Relaxed structures from a DFT study of a free-standing (-111) film of 8 cation layers cut from monoclinic (P21/c) Hf0.5Zr0.5O2; Hf and Zr in alternate planes, with 4 H2O taken up on each face per 44 Å² cell

They can include metastable forms, forms that only their symmetry keeps from distorting, and reference structures, such as a clean host or a free molecule. Many lattices were held, and may come from another functional. Learned potentials proposed many of the starting structures, and made any amorphous part.

A film (16 H, 16 Hf, 72 O and 16 Zr atoms), relaxed in r2SCAN+rVV10:
120
Lattice="6.7262 0 0 3.2387 6.5365 0 0 0 44.3" pbc="T T F"
H 7.521 2.326 7.011
O 7.291 2.236 7.94
H 5.83 1.385 8.322
H 1.245 1.584 8.329
H 4.98 4.257 8.533
O 4.252 4.898 8.567
H 4.728 5.796 8.642
H 3.101 0.766 8.766
O 5.061 0.959 8.782
H 5.289 0.015 8.876
O 2.194 0.594 9.061
H 8.134 3.771 9.113
O 8.349 4.441 9.781
O 5.587 3.517 10.368
O 0.118 0.11 10.637
O 3.369 2.42 10.832
Zr 3.628 4.47 10.766
Hf 5.362 1.545 11.058
Zr 2.044 0.864 11.209
O 7.249 6.502 11.238
Hf 7.041 4.481 11.493
O 7.344 2.327 11.81
O 5.124 5.376 12.027
O 2.296 4.565 12.332
O 5.134 1.893 13.034
O 2.356 1.131 13.415
O 6.849 4.261 13.624
Zr 7.104 2.047 13.937
O 0.182 0.007 14.064
Hf 5.356 5.664 14.203
Zr 8.842 4.989 14.343
O 4.069 4.084 14.477
Hf 3.848 2.059 14.627
O 7.325 6.411 14.936
O 1.886 2.977 15.15
O 5.788 2.155 15.514
O 5.141 6.071 16.19
O 9.089 5.27 16.571
O 3.61 1.852 16.768
Zr 7.104 6.181 17.086
O 6.908 4.138 17.181
Hf 2.121 3.263 17.346
Zr 5.598 2.591 17.512
O 7.563 1.691 17.65
Hf 3.853 6.2 17.778
O 4.088 4.012 18.085
O 5.375 0.579 18.304
O 5.797 6.27 18.671
O 1.901 3.692 19.332
O 5.852 2.88 19.724
O 3.613 5.996 19.922
Zr 3.867 3.792 20.237
O 3.669 1.746 20.32
Hf 5.611 0.87 20.496
Zr 2.362 0.201 20.662
O 7.567 5.839 20.814
Hf 7.343 3.81 20.925
O 0.851 1.622 21.234
O 5.377 4.724 21.454
O 2.56 3.873 21.819
O 5.389 1.306 22.482
O 2.614 0.49 22.873
O 7.104 3.607 23.071
Zr 7.354 1.403 23.386
O 3.67 5.893 23.467
Hf 5.613 5.016 23.644
Zr 2.365 4.346 23.809
O 4.328 3.449 23.96
Hf 4.105 1.421 24.076
O 7.58 5.768 24.383
O 2.139 2.334 24.604
O 6.048 1.487 24.969
O 5.39 5.446 25.629
O 2.615 4.633 26.023
O 3.866 1.216 26.221
Zr 7.357 5.548 26.533
O 7.16 3.503 26.631
Hf 2.376 2.624 26.796
Zr 5.853 1.953 26.964
O 1.089 1.056 27.102
Hf 4.105 5.567 27.225
O 4.343 3.376 27.538
O 8.866 6.48 27.757
O 6.047 5.642 28.11
O 2.161 3.027 28.787
O 6.105 2.237 29.178
O 3.868 5.356 29.369
Zr 4.12 3.155 29.687
O 3.928 1.112 29.804
Hf 5.861 0.228 29.961
Zr 5.859 6.09 30.103
O 7.814 5.192 30.222
Hf 7.596 3.167 30.376
O 1.109 0.969 30.681
O 5.633 4.083 30.913
O 2.813 3.293 31.271
O 5.656 0.625 31.965
O 6.102 6.371 32.294
O 7.335 2.897 32.494
Zr 0.928 0.732 32.82
Hf 5.926 4.345 33.09
O 3.979 5.234 33.055
Zr 2.601 3.673 33.26
Hf 4.344 0.736 33.535
O 4.624 2.774 33.463
O 7.837 5.11 33.674
O 2.394 1.692 33.95
O 6.301 0.74 34.539
H 6.498 1.424 35.197
O 5.77 4.62 35.21
H 2.689 5.256 35.441
H 4.865 4.455 35.516
O 2.921 4.314 35.56
H 6.485 5.943 35.627
O 3.727 0.305 35.703
H 3.001 0.947 35.761
H 6.727 3.637 35.961
H 2.149 3.892 36.014
O 7.404 2.995 36.364
H 7.159 2.91 37.289

A film (16 H, 16 Hf, 72 O and 16 Zr atoms), relaxed in r2SCAN+rVV10:
120
Lattice="6.7262 0 0 3.2387 6.5365 0 0 0 44.4" pbc="T T F"
H 1.601 2.6 7.02
O 2.094 2.763 7.827
H 3.424 3.837 8.118
H 2.167 1.874 8.314
O 4.083 4.417 8.57
H 4.876 3.87 8.74
H 4.997 6.442 8.753
H 3.935 0.693 8.918
O 4.927 0.851 8.967
H 8.536 6.489 9.032
O 2.338 0.563 9.156
H 8.247 3.847 9.184
O 8.351 4.487 9.91
O 5.6 3.525 10.436
O 0.14 0.071 10.683
O 3.379 2.388 10.871
Zr 3.62 4.462 10.889
Hf 5.378 1.521 11.114
Zr 2.065 0.85 11.291
O 7.271 6.491 11.454
Hf 7.043 4.467 11.592
O 7.343 2.298 11.874
O 5.121 5.36 12.122
O 2.31 4.49 12.441
O 5.134 1.927 13.1
O 2.348 1.131 13.5
O 6.849 4.249 13.718
Zr 7.1 2.039 14.015
O 3.412 6.531 14.122
Hf 5.355 5.661 14.288
Zr 8.839 4.983 14.442
O 4.074 4.085 14.592
Hf 3.851 2.056 14.7
O 7.322 6.409 15.016
O 1.885 2.969 15.235
O 5.79 2.128 15.595
O 5.135 6.088 16.271
O 9.085 5.271 16.652
O 3.611 1.851 16.85
O 6.903 4.138 17.249
Zr 7.1 6.185 17.168
Hf 2.12 3.26 17.424
Zr 5.596 2.592 17.589
O 7.561 1.694 17.742
Hf 3.849 6.202 17.861
O 4.085 4.013 18.163
O 5.372 0.578 18.385
O 5.794 6.265 18.753
O 1.897 3.696 19.41
O 5.848 2.88 19.802
O 3.611 5.996 20.004
Zr 3.864 3.793 20.315
O 3.665 1.747 20.4
Hf 5.608 0.871 20.576
Zr 2.36 0.2 20.744
O 7.564 5.839 20.895
Hf 7.341 3.811 21.005
O 0.848 1.622 21.314
O 5.374 4.723 21.534
O 2.557 3.874 21.898
O 5.386 1.304 22.562
O 2.611 0.488 22.953
O 7.102 3.605 23.152
Zr 7.351 1.401 23.466
O 3.667 5.892 23.551
Hf 5.61 5.014 23.724
Zr 2.362 4.344 23.89
O 4.325 3.447 24.039
Hf 4.103 1.419 24.156
O 7.578 5.766 24.464
O 2.136 2.331 24.684
O 6.045 1.488 25.049
O 5.389 5.439 25.71
O 2.613 4.629 26.103
O 3.864 1.212 26.301
Zr 7.355 5.544 26.614
O 7.159 3.499 26.715
Hf 2.374 2.618 26.876
Zr 5.851 1.948 27.044
O 1.087 1.051 27.179
Hf 4.104 5.562 27.305
O 4.342 3.371 27.619
O 8.864 6.474 27.837
O 6.045 5.639 28.19
O 2.16 3.017 28.869
O 6.103 2.23 29.259
O 3.867 5.348 29.45
Zr 4.119 3.147 29.768
O 3.927 1.105 29.888
Hf 5.86 0.22 30.041
Zr 5.858 6.082 30.184
O 7.813 5.183 30.3
Hf 7.595 3.159 30.457
O 1.108 0.961 30.762
O 5.632 4.075 30.993
O 2.812 3.287 31.352
O 5.656 0.613 32.045
O 6.102 6.361 32.374
O 7.334 2.887 32.575
Zr 0.928 0.722 32.901
O 3.98 5.225 33.139
Hf 5.927 4.335 33.17
Zr 2.601 3.664 33.342
O 4.624 2.764 33.541
Hf 4.344 0.726 33.615
O 7.838 5.1 33.754
O 2.394 1.682 34.03
O 6.301 0.732 34.618
H 6.498 1.414 35.278
O 5.774 4.603 35.291
H 2.687 5.239 35.528
O 2.92 4.298 35.644
H 4.869 4.439 35.597
H 6.487 5.928 35.704
O 3.727 0.29 35.78
H 3.002 0.931 35.843
H 6.731 3.621 36.047
H 2.15 3.874 36.099
O 7.407 2.98 36.454
H 7.161 2.902 37.38

A film (16 H, 16 Hf, 72 O and 16 Zr atoms), relaxed in r2SCAN+rVV10:
120
Lattice="6.7262 0 0 3.2387 6.5365 0 0 0 43.2" pbc="T T F"
H 7.516 2.341 7.006
O 7.287 2.248 7.934
H 5.826 1.397 8.316
H 1.24 1.594 8.321
H 4.979 4.264 8.53
O 4.25 4.904 8.562
H 4.724 5.803 8.635
H 3.096 0.776 8.757
O 5.057 0.969 8.776
H 5.287 0.025 8.868
O 2.189 0.603 9.053
H 8.128 3.775 9.107
O 8.345 4.445 9.775
O 5.582 3.522 10.362
O 0.113 0.115 10.629
O 3.365 2.426 10.828
Zr 3.623 4.475 10.761
Hf 5.357 1.549 11.052
Zr 2.039 0.87 11.2
O 7.243 6.507 11.229
Hf 7.037 4.486 11.486
O 7.34 2.332 11.804
O 5.119 5.382 12.02
O 2.291 4.571 12.325
O 5.13 1.895 13.027
O 2.351 1.135 13.408
O 6.844 4.265 13.617
Zr 7.099 2.051 13.93
O 0.178 0.011 14.059
Hf 5.351 5.669 14.196
Zr 8.837 4.993 14.336
O 4.064 4.088 14.468
Hf 3.843 2.063 14.621
O 7.321 6.415 14.93
O 1.882 2.981 15.143
O 5.783 2.161 15.507
O 5.137 6.073 16.184
O 9.085 5.274 16.564
O 3.606 1.856 16.761
Zr 7.1 6.185 17.079
O 6.904 4.142 17.177
Hf 2.117 3.267 17.339
Zr 5.594 2.595 17.505
O 7.558 1.695 17.641
Hf 3.848 6.204 17.771
O 4.084 4.015 18.079
O 5.371 0.583 18.298
O 5.792 6.276 18.664
O 1.898 3.692 19.326
O 5.848 2.882 19.717
O 3.61 5.999 19.915
Zr 3.863 3.795 20.23
O 3.666 1.749 20.318
Hf 5.607 0.872 20.49
Zr 2.359 0.203 20.656
O 7.563 5.841 20.805
Hf 7.34 3.813 20.92
O 0.848 1.624 21.229
O 5.373 4.726 21.448
O 2.557 3.878 21.813
O 5.386 1.304 22.476
O 2.611 0.491 22.868
O 7.101 3.608 23.066
Zr 7.351 1.404 23.38
O 3.667 5.894 23.465
Hf 5.61 5.017 23.64
Zr 2.362 4.347 23.805
O 4.325 3.45 23.953
Hf 4.103 1.422 24.07
O 7.578 5.769 24.379
O 2.136 2.335 24.598
O 6.045 1.491 24.963
O 5.389 5.443 25.625
O 2.613 4.633 26.018
O 3.865 1.216 26.215
Zr 7.355 5.548 26.529
O 7.158 3.503 26.63
Hf 2.374 2.623 26.789
Zr 5.851 1.951 26.958
O 1.087 1.056 27.093
Hf 4.102 5.568 27.221
O 4.343 3.376 27.532
O 8.864 6.479 27.753
O 6.045 5.646 28.105
O 2.162 3.024 28.781
O 6.104 2.235 29.172
O 3.866 5.354 29.365
Zr 4.122 3.155 29.679
O 3.929 1.113 29.804
Hf 5.86 0.228 29.962
Zr 5.858 6.09 30.097
O 7.813 5.191 30.217
Hf 7.596 3.166 30.368
O 1.108 0.968 30.673
O 5.637 4.084 30.901
O 2.813 3.291 31.262
O 5.659 0.62 31.968
O 6.098 6.391 32.298
O 7.336 2.885 32.484
Zr 0.924 0.734 32.811
O 3.995 5.231 33.027
Hf 5.932 4.335 33.082
Zr 2.613 3.689 33.245
O 4.616 2.761 33.442
Hf 4.332 0.73 33.544
O 7.852 5.107 33.616
O 2.366 1.703 34
O 6.292 0.705 34.529
O 5.856 4.538 35.185
H 6.418 1.29 35.289
H 1.368 2.333 35.419
H 2.804 5.351 35.396
O 3.022 4.404 35.513
H 4.969 4.385 35.547
H 6.556 5.795 35.594
O 3.825 0.162 35.677
H 6.993 3.383 35.845
H 3.187 0.782 36.05
H 2.3 3.998 36.048
O 7.689 2.772 36.194

A film (16 H, 16 Hf, 72 O and 16 Zr atoms), relaxed in r2SCAN+rVV10:
120
Lattice="6.7262 0 0 3.2387 6.5365 0 0 0 44.3" pbc="T T F"
H 7.517 2.318 6.978
O 7.287 2.225 7.907
H 5.827 1.373 8.29
H 1.242 1.573 8.294
H 4.979 4.244 8.503
O 4.25 4.885 8.535
H 4.726 5.783 8.608
H 3.099 0.755 8.73
H 5.286 0.003 8.845
O 5.058 0.948 8.751
O 2.192 0.583 9.026
H 8.132 3.759 9.081
O 8.347 4.429 9.748
O 5.585 3.505 10.335
O 0.116 0.098 10.603
Zr 3.625 4.458 10.735
O 3.367 2.409 10.799
Hf 5.36 1.533 11.024
Zr 2.042 0.853 11.173
O 7.247 6.49 11.203
Hf 7.039 4.469 11.459
O 7.343 2.315 11.776
O 5.122 5.365 11.993
O 2.294 4.553 12.299
O 5.133 1.881 13
O 2.354 1.12 13.381
O 6.847 4.249 13.591
Zr 7.103 2.035 13.902
O 3.419 6.532 14.029
Hf 5.354 5.654 14.169
Zr 8.84 4.979 14.309
O 4.068 4.073 14.444
Hf 3.847 2.047 14.593
O 7.324 6.4 14.902
O 1.885 2.966 15.115
O 5.787 2.143 15.48
O 5.14 6.063 16.156
O 9.088 5.261 16.536
O 3.609 1.842 16.734
O 6.907 4.129 17.144
Zr 7.104 6.171 17.053
Hf 2.121 3.254 17.31
Zr 5.598 2.583 17.476
O 0.836 1.683 17.618
Hf 3.851 6.191 17.743
O 4.087 4.003 18.049
O 5.374 0.571 18.269
O 5.796 6.259 18.637
O 1.901 3.686 19.296
O 5.852 2.873 19.688
O 3.613 5.988 19.887
Zr 3.867 3.785 20.2
O 3.669 1.739 20.281
Hf 5.611 0.863 20.461
Zr 2.362 0.194 20.626
O 7.567 5.832 20.78
Hf 7.343 3.803 20.889
O 0.851 1.615 21.197
O 5.378 4.717 21.418
O 2.561 3.863 21.783
O 5.388 1.305 22.444
O 2.614 0.486 22.836
O 7.104 3.601 23.036
Zr 7.354 1.398 23.351
O 3.669 5.887 23.425
Hf 5.613 5.011 23.606
Zr 2.365 4.342 23.773
O 4.33 3.445 23.929
Hf 4.105 1.417 24.038
O 7.579 5.765 24.343
O 2.14 2.329 24.567
O 6.049 1.476 24.933
O 5.389 5.452 25.589
O 2.615 4.634 25.983
O 3.866 1.214 26.184
Zr 7.358 5.546 26.493
O 7.159 3.5 26.577
Hf 2.375 2.622 26.757
Zr 5.85 1.957 26.923
O 1.091 1.057 27.077
Hf 4.106 5.564 27.183
O 4.339 3.377 27.496
O 8.866 6.479 27.716
O 6.05 5.623 28.07
O 2.155 3.055 28.745
O 6.102 2.248 29.132
O 3.868 5.36 29.329
O 3.919 1.114 29.727
Zr 4.114 3.16 29.654
Hf 5.861 0.237 29.902
Zr 5.855 6.096 30.057
O 7.819 5.206 30.203
Hf 7.596 3.178 30.336
O 1.104 0.984 30.626
O 5.638 4.085 30.867
O 2.81 3.266 31.244
O 5.638 0.697 31.896
O 6.101 6.392 32.238
O 7.333 2.93 32.47
Zr 0.923 0.749 32.759
O 3.956 5.249 32.888
Hf 5.905 4.365 33.047
Zr 2.581 3.703 33.245
Hf 4.349 0.754 33.457
O 4.609 2.811 33.458
O 7.81 5.156 33.667
O 2.374 1.687 33.925
O 6.301 0.707 34.447
H 6.403 1.353 35.169
O 5.647 4.628 35.16
H 2.711 5.325 35.313
O 3.051 4.416 35.411
H 4.045 4.543 35.445
H 3.08 1.305 35.593
H 6.257 5.265 35.551
O 3.883 0.767 35.746
H 5.784 3.322 36.012
H 4.533 1.348 36.21
O 5.844 2.44 36.514
H 6.333 2.608 37.322

A film (16 H, 16 Hf, 72 O and 16 Zr atoms), relaxed in r2SCAN+rVV10:
120
Lattice="6.7262 0 0 3.2387 6.5365 0 0 0 43.2" pbc="T T F"
H 7.523 2.334 6.985
O 7.293 2.243 7.913
H 5.831 1.394 8.298
H 1.246 1.589 8.302
H 4.981 4.259 8.509
O 4.252 4.9 8.544
H 4.727 5.798 8.618
H 3.099 0.77 8.74
H 5.293 0.022 8.849
O 5.063 0.966 8.758
O 2.192 0.598 9.035
H 8.132 3.769 9.09
O 8.348 4.437 9.758
O 5.585 3.516 10.344
O 0.117 0.109 10.611
Zr 3.626 4.469 10.743
O 3.368 2.42 10.811
Hf 5.361 1.544 11.034
Zr 2.043 0.864 11.184
O 7.247 6.501 11.21
Hf 7.04 4.48 11.469
O 7.343 2.326 11.787
O 5.122 5.376 12.003
O 2.294 4.565 12.308
O 5.133 1.889 13.01
O 2.354 1.129 13.391
O 6.847 4.259 13.6
Zr 7.102 2.044 13.914
O 0.18 0.005 14.043
Hf 5.354 5.662 14.179
Zr 8.84 4.987 14.32
O 4.067 4.082 14.45
Hf 3.846 2.056 14.604
O 7.323 6.409 14.914
O 1.884 2.975 15.126
O 5.785 2.155 15.49
O 5.139 6.065 16.168
O 9.087 5.267 16.548
O 3.608 1.849 16.744
Zr 7.102 6.177 17.063
O 6.906 4.135 17.161
Hf 2.119 3.26 17.323
Zr 5.596 2.587 17.489
O 7.56 1.687 17.625
Hf 3.85 6.197 17.755
O 4.086 4.008 18.063
O 5.372 0.576 18.282
O 5.794 6.269 18.649
O 1.899 3.686 19.31
O 5.85 2.876 19.701
O 3.611 5.993 19.899
Zr 3.865 3.789 20.214
O 3.667 1.743 20.3
Hf 5.609 0.866 20.475
Zr 2.36 0.198 20.64
O 7.564 5.835 20.79
Hf 7.341 3.806 20.904
O 0.848 1.618 21.213
O 5.375 4.721 21.432
O 2.558 3.87 21.797
O 5.386 1.302 22.461
O 2.611 0.487 22.852
O 7.102 3.602 23.05
Zr 7.351 1.399 23.366
O 3.667 5.889 23.445
Hf 5.611 5.013 23.622
Zr 2.363 4.342 23.788
O 4.327 3.445 23.939
Hf 4.102 1.418 24.055
O 7.577 5.764 24.36
O 2.137 2.33 24.584
O 6.046 1.48 24.95
O 5.387 5.447 25.606
O 2.613 4.632 26.001
O 3.863 1.213 26.2
Zr 7.356 5.545 26.509
O 7.158 3.498 26.6
Hf 2.372 2.621 26.778
Zr 5.849 1.954 26.943
O 1.089 1.054 27.093
Hf 4.103 5.563 27.202
O 4.337 3.374 27.516
O 8.864 6.479 27.734
O 6.047 5.62 28.085
O 2.153 3.043 28.769
O 6.102 2.247 29.157
O 3.866 5.358 29.35
Zr 4.114 3.157 29.673
O 3.918 1.11 29.751
Hf 5.855 0.236 29.928
Zr 5.859 6.085 30.073
O 7.816 5.197 30.208
Hf 7.593 3.176 30.362
O 1.109 0.977 30.648
O 5.627 4.081 30.904
O 2.815 3.278 31.261
O 5.638 0.684 31.92
O 6.108 6.351 32.244
O 7.333 2.918 32.492
Zr 0.939 0.745 32.761
O 3.948 5.25 33.03
Hf 5.922 4.373 33.092
Zr 2.588 3.683 33.261
Hf 4.335 0.757 33.497
O 4.651 2.804 33.518
O 7.853 5.128 33.69
O 2.42 1.658 33.85
O 6.318 0.79 34.518
H 9.7 6.457 34.914
O 5.679 4.945 35.15
H 4.771 4.858 35.465
H 6.963 2.182 35.633
O 2.869 3.791 35.596
H 6.457 6.176 35.634
O 3.862 0.44 35.708
H 3.421 3.017 35.78
H 1.938 3.493 35.896
H 6.589 3.68 35.883
H 4.617 0.123 36.215
O 7.216 2.968 36.157

A film (16 H, 16 Hf, 72 O and 16 Zr atoms), relaxed in r2SCAN+rVV10:
120
Lattice="6.7262 0 0 3.2387 6.5365 0 0 0 44.4" pbc="T T F"
H 1.603 2.582 6.983
O 2.085 2.747 7.797
H 3.411 3.822 8.095
H 2.156 1.859 8.286
O 4.069 4.402 8.548
H 4.863 3.856 8.717
H 4.982 6.428 8.729
H 3.922 0.677 8.894
O 4.913 0.834 8.943
H 8.522 6.472 9.009
O 2.323 0.549 9.132
H 8.232 3.831 9.159
O 8.337 4.47 9.885
O 5.586 3.509 10.412
O 0.126 0.055 10.66
O 3.365 2.372 10.849
Zr 3.606 4.446 10.865
Hf 5.364 1.505 11.09
Zr 2.05 0.835 11.268
O 7.257 6.475 11.43
Hf 7.029 4.451 11.569
O 7.329 2.283 11.851
O 5.107 5.345 12.098
O 2.296 4.475 12.417
O 5.12 1.912 13.077
O 2.334 1.117 13.477
O 6.836 4.234 13.695
Zr 7.086 2.025 13.992
O 3.399 6.517 14.097
Hf 5.342 5.647 14.264
Zr 8.825 4.97 14.418
O 4.061 4.071 14.57
Hf 3.838 2.043 14.677
O 7.309 6.396 14.992
O 1.872 2.956 15.212
O 5.777 2.113 15.573
O 5.122 6.079 16.247
O 9.073 5.261 16.628
O 3.598 1.841 16.827
Zr 7.088 6.174 17.145
O 6.89 4.127 17.222
Hf 2.107 3.25 17.401
Zr 5.583 2.583 17.566
O 7.549 1.684 17.722
Hf 3.837 6.192 17.836
O 4.073 4.004 18.14
O 5.36 0.569 18.362
O 5.783 6.253 18.73
O 1.885 3.693 19.386
O 5.836 2.875 19.778
O 3.599 5.99 19.981
Zr 3.852 3.787 20.293
O 3.653 1.74 20.37
Hf 5.597 0.864 20.552
Zr 2.348 0.196 20.719
O 7.553 5.834 20.875
Hf 7.328 3.805 20.98
O 0.836 1.617 21.288
O 5.363 4.718 21.51
O 2.546 3.863 21.875
O 5.374 1.306 22.536
O 2.599 0.488 22.928
O 7.09 3.602 23.127
Zr 7.34 1.399 23.442
O 3.655 5.888 23.516
Hf 5.6 5.013 23.697
Zr 2.351 4.343 23.863
O 4.316 3.447 24.02
Hf 4.092 1.419 24.131
O 7.566 5.766 24.434
O 2.126 2.331 24.66
O 6.036 1.478 25.025
O 5.377 5.453 25.681
O 2.603 4.636 26.075
O 3.854 1.216 26.277
Zr 7.346 5.549 26.584
O 7.147 3.502 26.671
Hf 2.364 2.625 26.851
Zr 5.839 1.959 27.017
O 1.079 1.059 27.17
Hf 4.094 5.566 27.276
O 4.328 3.379 27.59
O 8.855 6.481 27.809
O 6.038 5.627 28.162
O 2.144 3.055 28.84
O 6.091 2.249 29.225
O 3.857 5.361 29.423
Zr 4.103 3.161 29.749
O 3.909 1.116 29.822
Hf 5.85 0.238 29.995
Zr 5.845 6.097 30.151
O 7.809 5.207 30.296
Hf 7.585 3.179 30.43
O 1.093 0.985 30.721
O 5.627 4.087 30.961
O 2.799 3.267 31.339
O 5.627 0.698 31.99
O 6.091 6.393 32.332
O 7.323 2.932 32.564
Zr 0.912 0.75 32.854
O 3.945 5.25 32.982
Hf 5.895 4.367 33.141
Zr 2.57 3.704 33.34
Hf 4.339 0.756 33.551
O 4.598 2.813 33.552
O 7.8 5.158 33.762
O 2.364 1.688 34.019
O 6.291 0.709 34.54
H 6.393 1.355 35.262
O 5.637 4.631 35.253
H 2.699 5.325 35.408
O 3.041 4.416 35.506
H 4.035 4.545 35.54
H 6.247 5.268 35.645
H 3.07 1.309 35.686
O 3.873 0.77 35.84
H 5.775 3.325 36.107
H 4.523 1.35 36.304
O 5.835 2.442 36.609
H 6.324 2.612 37.417
